Relaxed structures from a DFT study of Mo(C6H6)2 adsorbed on Mo(110) precovered with 9.1 O per nm²

They can include metastable forms and reference structures, such as a clean host or a free molecule. Learned potentials proposed many of the starting structures, and made any amorphous part.

A slab (C12H12Mo101O16, net moment 0.3 μB), relaxed in rev-vdW-DF2 with the first 50 atoms held:
141
Lattice="13.6343 0 0 -4.5448 12.8545 0 0 0 27.5" pbc="T T F"
Mo 0 0 6
Mo 2.727 0 6
Mo 5.454 0 6
Mo 8.181 0 6
Mo 10.907 0 6
Mo -0.909 2.571 6
Mo 1.818 2.571 6
Mo 4.545 2.571 6
Mo 7.272 2.571 6
Mo 9.998 2.571 6
Mo -1.818 5.142 6
Mo 0.909 5.142 6
Mo 3.636 5.142 6
Mo 6.363 5.142 6
Mo 9.089 5.142 6
Mo -2.727 7.713 6
Mo 0 7.713 6
Mo 2.727 7.713 6
Mo 5.454 7.713 6
Mo 8.181 7.713 6
Mo -3.636 10.284 6
Mo -0.909 10.284 6
Mo 1.818 10.284 6
Mo 4.545 10.284 6
Mo 7.272 10.284 6
Mo 0.909 1.286 8.226
Mo 3.636 1.286 8.226
Mo 6.363 1.286 8.226
Mo 9.089 1.286 8.226
Mo 11.816 1.286 8.226
Mo 0 3.856 8.226
Mo 2.727 3.856 8.226
Mo 5.454 3.856 8.226
Mo 8.181 3.856 8.226
Mo 10.907 3.856 8.226
Mo -0.909 6.427 8.226
Mo 1.818 6.427 8.226
Mo 4.545 6.427 8.226
Mo 7.272 6.427 8.226
Mo 9.999 6.427 8.226
Mo -1.818 8.998 8.226
Mo 0.909 8.998 8.226
Mo 3.636 8.998 8.226
Mo 6.363 8.998 8.226
Mo 9.089 8.998 8.226
Mo -2.727 11.569 8.226
Mo 0 11.569 8.226
Mo 2.727 11.569 8.226
Mo 5.454 11.569 8.226
Mo 8.181 11.569 8.226
Mo 12.706 2.559 10.443
Mo 6.348 5.235 10.437
Mo 2.723 7.716 10.449
Mo 8.176 7.739 10.431
Mo -3.618 10.233 10.419
Mo 9.092 12.818 10.432
Mo 10.899 0.038 10.471
Mo 8.172 0.068 10.471
Mo 1.821 2.491 10.474
Mo 4.561 2.561 10.478
Mo 7.272 2.646 10.467
Mo 10.011 2.596 10.474
Mo 0.911 5.072 10.472
Mo 3.643 5.145 10.473
Mo 11.804 5.131 10.454
Mo 9.093 5.171 10.461
Mo 0.021 7.639 10.46
Mo 10.91 7.687 10.454
Mo 5.436 7.794 10.45
Mo -0.891 10.201 10.469
Mo 1.825 10.277 10.471
Mo 7.274 10.307 10.474
Mo 4.532 10.36 10.47
Mo -1.806 12.774 10.466
Mo 0.916 12.841 10.467
Mo 8.051 3.964 12.599
Mo 5.333 4.191 12.647
Mo 9.954 6.456 12.643
Mo 4.427 6.731 12.641
Mo 9.097 9.01 12.642
Mo 8.239 11.557 12.554
Mo 3.768 0.933 12.687
Mo 0.943 1.215 12.679
Mo 11.829 1.26 12.653
Mo 9.019 1.402 12.737
Mo 6.29 1.604 12.681
Mo 2.824 3.475 12.704
Mo 0.045 3.749 12.662
Mo 10.936 3.836 12.732
Mo 1.878 6.059 12.692
Mo -0.897 6.353 12.717
Mo 7.241 6.512 12.663
Mo 1.03 8.628 12.689
Mo -1.743 8.956 12.66
Mo 6.36 9.045 12.681
Mo 3.584 9.322 12.672
Mo 0.14 11.205 12.693
Mo -2.692 11.528 12.675
Mo 5.431 11.664 12.734
Mo 2.674 11.911 12.676
O 5.439 0.002 13.718
O 4.553 2.593 13.706
O 3.714 5.115 13.693
O 2.796 7.664 13.687
O 1.839 10.269 13.706
O 2.245 0.258 13.898
O 10.53 2.238 13.878
O 7.71 2.492 13.911
O 1.343 2.81 13.898
O 0.423 5.342 13.896
O 11.261 5.464 13.868
O -0.525 7.975 13.932
O 5.071 10.024 13.914
O -1.435 10.539 13.904
O 7.018 12.44 13.853
O 4.127 12.638 13.947
C 8.772 6.46 14.831
C 9.66 7.653 14.802
C 6.739 7.955 14.835
C 7.626 9.155 14.794
C 7.326 6.619 15
C 9.077 8.992 14.96
H 9.21 5.507 15.133
H 10.7 7.523 15.109
H 7.197 10.112 15.1
H 5.713 8.097 15.181
H 9.715 9.841 15.214
H 6.705 5.772 15.297
Mo 8.221 7.823 16.646
C 9.686 7.912 18.337
H 10.774 7.957 18.276
H 9.6 5.719 18.385
C 9.018 6.641 18.412
H 5.749 7.739 18.409
C 6.838 7.784 18.41
C 7.508 9.056 18.417
C 8.918 9.108 18.43
H 6.926 9.977 18.392
H 9.421 10.076 18.38
H 7.106 5.621 18.503
C 7.61 6.59 18.497

A slab (C12H12Mo101O16), relaxed in rev-vdW-DF2 with the first 50 atoms held:
141
Lattice="13.6343 0 0 -4.5448 12.8545 0 0 0 27.5" pbc="T T F"
Mo 0 0 6
Mo 2.727 0 6
Mo 5.454 0 6
Mo 8.181 0 6
Mo 10.907 0 6
Mo -0.909 2.571 6
Mo 1.818 2.571 6
Mo 4.545 2.571 6
Mo 7.272 2.571 6
Mo 9.998 2.571 6
Mo -1.818 5.142 6
Mo 0.909 5.142 6
Mo 3.636 5.142 6
Mo 6.363 5.142 6
Mo 9.089 5.142 6
Mo -2.727 7.713 6
Mo 0 7.713 6
Mo 2.727 7.713 6
Mo 5.454 7.713 6
Mo 8.181 7.713 6
Mo -3.636 10.284 6
Mo -0.909 10.284 6
Mo 1.818 10.284 6
Mo 4.545 10.284 6
Mo 7.272 10.284 6
Mo 0.909 1.286 8.226
Mo 3.636 1.286 8.226
Mo 6.363 1.286 8.226
Mo 9.089 1.286 8.226
Mo 11.816 1.286 8.226
Mo 0 3.856 8.226
Mo 2.727 3.856 8.226
Mo 5.454 3.856 8.226
Mo 8.181 3.856 8.226
Mo 10.907 3.856 8.226
Mo -0.909 6.427 8.226
Mo 1.818 6.427 8.226
Mo 4.545 6.427 8.226
Mo 7.272 6.427 8.226
Mo 9.999 6.427 8.226
Mo -1.818 8.998 8.226
Mo 0.909 8.998 8.226
Mo 3.636 8.998 8.226
Mo 6.363 8.998 8.226
Mo 9.089 8.998 8.226
Mo -2.727 11.569 8.226
Mo 0 11.569 8.226
Mo 2.727 11.569 8.226
Mo 5.454 11.569 8.226
Mo 8.181 11.569 8.226
Mo 4.529 2.586 10.443
Mo 9.995 2.569 10.447
Mo 6.356 5.141 10.443
Mo 11.801 5.163 10.441
Mo 0.005 7.72 10.45
Mo 8.177 7.713 10.424
Mo 10.89 7.73 10.445
Mo 9.973 10.295 10.438
Mo 0.926 12.846 10.434
Mo 2.722 0.019 10.48
Mo 10.884 0.005 10.454
Mo 13.592 0.021 10.504
Mo 1.778 2.603 10.484
Mo 7.287 2.55 10.481
Mo 12.695 2.599 10.48
Mo 9.09 5.145 10.454
Mo 0.887 5.163 10.484
Mo 3.612 5.168 10.459
Mo 2.723 7.72 10.46
Mo 5.448 7.716 10.454
Mo -0.9 10.282 10.461
Mo 1.838 10.269 10.452
Mo 4.533 10.287 10.473
Mo 7.245 10.287 10.462
Mo 3.625 12.839 10.467
Mo 5.404 3.833 12.583
Mo 8.096 3.869 12.634
Mo 4.509 6.369 12.623
Mo 7.273 6.438 12.649
Mo 6.409 8.959 12.64
Mo -1.87 9.13 12.603
Mo 8.219 11.626 12.641
Mo -2.752 11.652 12.635
Mo 3.618 1.255 12.669
Mo 6.286 1.276 12.668
Mo 9.106 1.26 12.66
Mo 11.74 1.349 12.734
Mo 0.832 1.395 12.73
Mo 2.673 3.831 12.725
Mo -0.091 3.943 12.743
Mo 10.803 3.853 12.671
Mo 1.739 6.45 12.718
Mo 9.951 6.486 12.651
Mo -0.973 6.574 12.665
Mo 0.878 9.022 12.698
Mo 3.624 8.979 12.71
Mo 9.082 9.029 12.663
Mo -0.006 11.582 12.654
Mo 2.632 11.582 12.744
Mo 5.471 11.581 12.71
O 6.696 2.947 13.811
O 4.181 4.723 13.847
O 11.402 5.444 13.815
O 5.09 9.934 13.835
O -0.517 9.958 13.843
O 7.706 0.328 13.852
O 2.34 2.177 13.905
O -0.519 2.314 13.913
O 9.431 2.931 13.859
O 1.329 4.793 13.905
O 3.275 7.308 13.876
O 0.389 7.394 13.902
O 2.29 9.971 13.903
O -4.037 12.51 13.863
O -1.315 12.482 13.854
O 6.865 12.52 13.88
C 6.713 7.796 14.817
C 8.779 6.345 14.853
C 9.627 7.557 14.871
C 7.57 9.01 14.853
C 7.32 6.465 14.972
C 9.021 8.884 15.011
H 9.233 5.391 15.126
H 5.665 7.902 15.104
H 7.11 9.956 15.141
H 6.704 5.597 15.219
H 10.675 7.445 15.156
H 9.626 9.752 15.281
Mo 8.149 7.663 16.657
H 5.619 7.903 18.344
H 9.134 5.349 18.388
H 6.643 5.619 18.423
C 8.691 6.345 18.414
H 10.621 7.397 18.423
C 9.536 7.509 18.433
C 6.702 7.791 18.391
C 7.547 8.954 18.415
H 7.104 9.951 18.389
C 7.285 6.501 18.461
C 8.952 8.798 18.505
H 9.593 9.682 18.503

A slab (C12H12Mo101O16, net moment 0.2 μB), relaxed in rev-vdW-DF2 with the first 50 atoms held:
141
Lattice="13.6343 0 0 -4.5448 12.8545 0 0 0 27.5" pbc="T T F"
Mo 0 0 6
Mo 2.727 0 6
Mo 5.454 0 6
Mo 8.181 0 6
Mo 10.907 0 6
Mo -0.909 2.571 6
Mo 1.818 2.571 6
Mo 4.545 2.571 6
Mo 7.272 2.571 6
Mo 9.998 2.571 6
Mo -1.818 5.142 6
Mo 0.909 5.142 6
Mo 3.636 5.142 6
Mo 6.363 5.142 6
Mo 9.089 5.142 6
Mo -2.727 7.713 6
Mo 0 7.713 6
Mo 2.727 7.713 6
Mo 5.454 7.713 6
Mo 8.181 7.713 6
Mo -3.636 10.284 6
Mo -0.909 10.284 6
Mo 1.818 10.284 6
Mo 4.545 10.284 6
Mo 7.272 10.284 6
Mo 0.909 1.286 8.226
Mo 3.636 1.286 8.226
Mo 6.363 1.286 8.226
Mo 9.089 1.286 8.226
Mo 11.816 1.286 8.226
Mo 0 3.856 8.226
Mo 2.727 3.856 8.226
Mo 5.454 3.856 8.226
Mo 8.181 3.856 8.226
Mo 10.907 3.856 8.226
Mo -0.909 6.427 8.226
Mo 1.818 6.427 8.226
Mo 4.545 6.427 8.226
Mo 7.272 6.427 8.226
Mo 9.999 6.427 8.226
Mo -1.818 8.998 8.226
Mo 0.909 8.998 8.226
Mo 3.636 8.998 8.226
Mo 6.363 8.998 8.226
Mo 9.089 8.998 8.226
Mo -2.727 11.569 8.226
Mo 0 11.569 8.226
Mo 2.727 11.569 8.226
Mo 5.454 11.569 8.226
Mo 8.181 11.569 8.226
Mo 9.998 2.558 10.427
Mo 9.081 5.141 10.443
Mo 6.358 5.184 10.442
Mo -0.013 7.715 10.45
Mo 8.186 7.689 10.438
Mo 7.284 10.24 10.435
Mo 10.007 10.198 10.45
Mo 6.364 12.825 10.421
Mo 2.706 0.007 10.471
Mo 8.191 0.037 10.482
Mo 5.435 0.081 10.471
Mo 12.718 2.495 10.478
Mo 1.805 2.579 10.47
Mo 7.28 2.61 10.462
Mo 4.527 2.65 10.469
Mo 0.886 5.149 10.477
Mo 11.814 5.078 10.476
Mo 3.614 5.231 10.469
Mo 10.921 7.644 10.462
Mo 5.449 7.744 10.454
Mo 2.7 7.802 10.46
Mo -0.929 10.283 10.472
Mo 4.551 10.314 10.476
Mo 1.802 10.37 10.469
Mo 9.083 12.774 10.464
Mo 8.125 3.785 12.601
Mo 7.256 6.39 12.638
Mo 6.402 8.957 12.644
Mo 5.465 11.518 12.647
Mo 8.217 11.522 12.614
Mo 0.99 0.975 12.674
Mo 9.105 1.226 12.654
Mo 11.809 1.211 12.683
Mo 6.274 1.417 12.729
Mo 3.512 1.655 12.687
Mo 0.071 3.526 12.684
Mo 10.903 3.778 12.676
Mo 5.339 3.955 12.672
Mo 2.574 4.243 12.693
Mo -0.879 6.137 12.691
Mo 9.97 6.363 12.676
Mo 4.456 6.502 12.667
Mo 1.671 6.82 12.68
Mo -1.711 8.708 12.659
Mo 9.104 8.934 12.657
Mo 3.598 9.085 12.732
Mo 0.833 9.397 12.684
Mo -2.604 11.256 12.655
Mo 2.648 11.696 12.732
Mo -0.083 11.978 12.702
O 2.663 0.019 13.705
O 1.766 2.61 13.72
O 0.88 5.171 13.708
O -0.06 7.765 13.696
O -0.977 10.329 13.693
O 13.136 0.168 13.884
O 7.818 2.25 13.859
O 4.978 2.398 13.931
O 12.183 2.8 13.89
O 4.106 4.936 13.914
O 11.27 5.361 13.891
O 3.216 7.466 13.928
O 5.106 9.913 13.862
O 2.269 10.058 13.932
O 4.197 12.481 13.864
O 1.339 12.649 13.954
C 8.726 6.268 14.811
C 6.698 7.768 14.812
C 7.59 8.959 14.823
C 9.618 7.459 14.852
C 7.276 6.43 14.973
C 9.037 8.798 15
H 9.154 5.313 15.12
H 5.658 7.906 15.114
H 7.153 9.912 15.126
H 6.639 5.579 15.224
H 10.648 7.314 15.182
H 9.66 9.647 15.288
Mo 8.137 7.607 16.651
H 5.604 7.957 18.312
H 9.001 5.247 18.368
H 6.523 5.63 18.398
C 8.604 6.262 18.393
C 7.204 6.483 18.444
H 10.58 7.226 18.445
C 9.501 7.388 18.441
C 6.681 7.795 18.367
C 7.579 8.921 18.385
H 7.183 9.937 18.356
C 8.975 8.699 18.509
H 9.657 9.552 18.518

A slab (C12H12Mo101O16), relaxed in rev-vdW-DF2 with the first 50 atoms held:
141
Lattice="13.6343 0 0 -4.5448 12.8545 0 0 0 27.5" pbc="T T F"
Mo 0 0 6
Mo 2.727 0 6
Mo 5.454 0 6
Mo 8.181 0 6
Mo 10.907 0 6
Mo -0.909 2.571 6
Mo 1.818 2.571 6
Mo 4.545 2.571 6
Mo 7.272 2.571 6
Mo 9.998 2.571 6
Mo -1.818 5.142 6
Mo 0.909 5.142 6
Mo 3.636 5.142 6
Mo 6.363 5.142 6
Mo 9.089 5.142 6
Mo -2.727 7.713 6
Mo 0 7.713 6
Mo 2.727 7.713 6
Mo 5.454 7.713 6
Mo 8.181 7.713 6
Mo -3.636 10.284 6
Mo -0.909 10.284 6
Mo 1.818 10.284 6
Mo 4.545 10.284 6
Mo 7.272 10.284 6
Mo 0.909 1.286 8.226
Mo 3.636 1.286 8.226
Mo 6.363 1.286 8.226
Mo 9.089 1.286 8.226
Mo 11.816 1.286 8.226
Mo 0 3.856 8.226
Mo 2.727 3.856 8.226
Mo 5.454 3.856 8.226
Mo 8.181 3.856 8.226
Mo 10.907 3.856 8.226
Mo -0.909 6.427 8.226
Mo 1.818 6.427 8.226
Mo 4.545 6.427 8.226
Mo 7.272 6.427 8.226
Mo 9.999 6.427 8.226
Mo -1.818 8.998 8.226
Mo 0.909 8.998 8.226
Mo 3.636 8.998 8.226
Mo 6.363 8.998 8.226
Mo 9.089 8.998 8.226
Mo -2.727 11.569 8.226
Mo 0 11.569 8.226
Mo 2.727 11.569 8.226
Mo 5.454 11.569 8.226
Mo 8.181 11.569 8.226
Mo 2.76 7.694 10.425
Mo 5.475 7.707 10.435
Mo 8.178 7.713 10.425
Mo -3.606 10.264 10.425
Mo 4.594 10.289 10.433
Mo 7.307 10.277 10.441
Mo 1.812 2.56 10.456
Mo 4.564 2.565 10.474
Mo 7.296 2.566 10.452
Mo 10.01 2.562 10.478
Mo 12.717 2.569 10.468
Mo 0.901 5.117 10.467
Mo 6.344 5.145 10.464
Mo 9.089 5.146 10.451
Mo 11.809 5.133 10.471
Mo 3.632 5.151 10.466
Mo -2.714 7.692 10.452
Mo 0.043 7.679 10.479
Mo -0.862 10.24 10.492
Mo 1.875 10.257 10.509
Mo -4.542 12.845 10.458
Mo -1.796 12.837 10.476
Mo 0.95 12.832 10.467
Mo 3.67 12.842 10.459
Mo 6.384 12.85 10.455
Mo 5.422 3.817 12.609
Mo 8.107 3.828 12.642
Mo 4.494 6.416 12.629
Mo 7.286 6.43 12.643
Mo 9.946 6.454 12.635
Mo -1.718 9.032 12.636
Mo 3.852 8.992 12.61
Mo 6.485 8.98 12.617
Mo 9.162 9.01 12.646
Mo 8.331 11.569 12.593
Mo 0.961 1.238 12.71
Mo 3.69 1.17 12.66
Mo 6.424 1.198 12.711
Mo 9.15 1.251 12.654
Mo 11.892 1.278 12.724
Mo 2.746 3.668 12.73
Mo 0.02 3.769 12.713
Mo 10.884 3.858 12.72
Mo 1.767 6.228 12.676
Mo -0.916 6.414 12.734
Mo 1.114 8.836 12.748
Mo 0.147 11.466 12.721
Mo 2.849 11.507 12.689
Mo -2.61 11.557 12.654
Mo 5.563 11.576 12.7
O 6.687 2.89 13.846
O 9.399 2.925 13.848
O 4.101 4.79 13.827
O 2.861 7.591 13.75
O 13.189 0.226 13.883
O 2.306 0.308 13.876
O 5.019 0.307 13.89
O 10.442 0.324 13.888
O 1.378 2.854 13.937
O 12.2 2.923 13.923
O 0.423 5.442 13.91
O 11.24 5.549 13.869
O -0.47 8.074 13.88
O 1.483 10.533 13.875
O -1.365 10.616 13.884
O 4.235 10.555 13.883
C 8.696 6.447 14.836
C 9.577 7.64 14.854
C 6.669 7.956 14.894
C 7.544 9.136 14.887
C 7.24 6.606 14.966
C 8.999 8.98 14.982
H 9.128 5.489 15.129
H 10.621 7.506 15.14
H 5.612 8.085 15.138
H 7.114 10.107 15.14
H 6.613 5.755 15.245
H 9.63 9.824 15.267
Mo 8.121 7.781 16.661
H 7.704 5.288 18.394
H 10.057 6.138 18.402
C 7.895 6.361 18.43
C 9.226 6.843 18.45
H 5.774 6.918 18.413
C 6.801 7.284 18.433
C 9.483 8.241 18.408
H 10.509 8.607 18.364
H 8.582 10.238 18.438
C 7.061 8.681 18.494
C 8.39 9.165 18.455
H 6.229 9.387 18.484

A slab (C12H12Mo101O16, net moment 0.5 μB), relaxed in rev-vdW-DF2 with the first 50 atoms held:
141
Lattice="13.6343 0 0 -4.5448 12.8545 0 0 0 27.5" pbc="T T F"
Mo 0 0 6
Mo 2.727 0 6
Mo 5.454 0 6
Mo 8.181 0 6
Mo 10.907 0 6
Mo -0.909 2.571 6
Mo 1.818 2.571 6
Mo 4.545 2.571 6
Mo 7.272 2.571 6
Mo 9.998 2.571 6
Mo -1.818 5.142 6
Mo 0.909 5.142 6
Mo 3.636 5.142 6
Mo 6.363 5.142 6
Mo 9.089 5.142 6
Mo -2.727 7.713 6
Mo 0 7.713 6
Mo 2.727 7.713 6
Mo 5.454 7.713 6
Mo 8.181 7.713 6
Mo -3.636 10.284 6
Mo -0.909 10.284 6
Mo 1.818 10.284 6
Mo 4.545 10.284 6
Mo 7.272 10.284 6
Mo 0.909 1.286 8.226
Mo 3.636 1.286 8.226
Mo 6.363 1.286 8.226
Mo 9.089 1.286 8.226
Mo 11.816 1.286 8.226
Mo 0 3.856 8.226
Mo 2.727 3.856 8.226
Mo 5.454 3.856 8.226
Mo 8.181 3.856 8.226
Mo 10.907 3.856 8.226
Mo -0.909 6.427 8.226
Mo 1.818 6.427 8.226
Mo 4.545 6.427 8.226
Mo 7.272 6.427 8.226
Mo 9.999 6.427 8.226
Mo -1.818 8.998 8.226
Mo 0.909 8.998 8.226
Mo 3.636 8.998 8.226
Mo 6.363 8.998 8.226
Mo 9.089 8.998 8.226
Mo -2.727 11.569 8.226
Mo 0 11.569 8.226
Mo 2.727 11.569 8.226
Mo 5.454 11.569 8.226
Mo 8.181 11.569 8.226
Mo 8.169 0.01 10.448
Mo 1.823 2.569 10.422
Mo 7.26 2.569 10.439
Mo 0.891 5.155 10.447
Mo -2.707 7.713 10.444
Mo -0.011 7.718 10.447
Mo -0.91 10.265 10.406
Mo 1.814 10.256 10.431
Mo 9.977 10.307 10.422
Mo -1.811 12.833 10.43
Mo -0.004 0.019 10.473
Mo 10.898 0.019 10.492
Mo 4.543 2.545 10.484
Mo -0.893 2.583 10.48
Mo 10.004 2.592 10.462
Mo -1.795 5.141 10.457
Mo 3.625 5.132 10.507
Mo 6.358 5.155 10.482
Mo 9.088 5.161 10.487
Mo 2.705 7.709 10.482
Mo 5.44 7.72 10.465
Mo 8.198 7.736 10.463
Mo 4.533 10.279 10.47
Mo 7.241 10.314 10.493
Mo 0.904 12.827 10.487
Mo -1.875 9.018 12.544
Mo 0.962 1.219 12.645
Mo 8.156 3.902 12.649
Mo 1.813 6.431 12.641
Mo 9.96 6.422 12.649
Mo 0.843 9.048 12.649
Mo 6.303 9.05 12.645
Mo -2.661 11.512 12.562
Mo 2.712 11.499 12.578
Mo -0.003 11.601 12.643
Mo 3.643 1.335 12.667
Mo 6.466 1.302 12.695
Mo 11.773 1.283 12.72
Mo 9.087 1.467 12.679
Mo 5.529 3.747 12.697
Mo 0.035 3.785 12.663
Mo 2.685 3.882 12.677
Mo 10.887 3.875 12.708
Mo 4.57 6.417 12.664
Mo 9.087 8.958 12.659
Mo 8.186 11.542 12.731
Mo 5.402 11.734 12.72
Mo -0.949 6.377 12.762
Mo 7.189 6.554 12.765
Mo 3.58 9.01 12.804
O 8.047 0.058 13.764
O 5.036 0.334 13.826
O 3.139 5.524 13.825
O -0.588 8.08 13.798
O -3.922 12.402 13.825
O -0.318 2.153 13.855
O 10.466 2.246 13.934
O 4.055 2.939 13.861
O -1.278 4.757 13.891
O 9.484 4.808 13.856
O 5.939 5.414 13.856
O 8.644 7.357 13.884
O 2.163 8.072 13.86
O 7.77 9.868 13.861
O 4.978 10.008 13.854
O 6.858 12.489 13.927
H 9.514 8.456 16.136
H 8.96 10.904 16.128
C 10.314 9.195 16.206
C -3.636 10.582 16.21
H -1.723 7.71 16.32
C -1.965 8.773 16.311
C -2.593 11.547 16.296
H -2.84 12.609 16.29
C -0.923 9.738 16.391
C -1.236 11.126 16.373
H -0.439 11.868 16.436
H 0.116 9.409 16.458
Mo -2.409 10.14 18.082
H 9.309 8.331 19.619
H 8.645 10.756 19.587
C 10.067 9.106 19.735
C 9.691 10.479 19.72
H -1.904 7.695 19.847
C -2.948 11.492 19.826
H -3.235 12.542 19.775
C -2.195 8.746 19.865
C -1.575 11.132 19.947
H -0.147 9.482 20.036
C -1.2 9.758 19.971
H -0.81 11.907 19.997
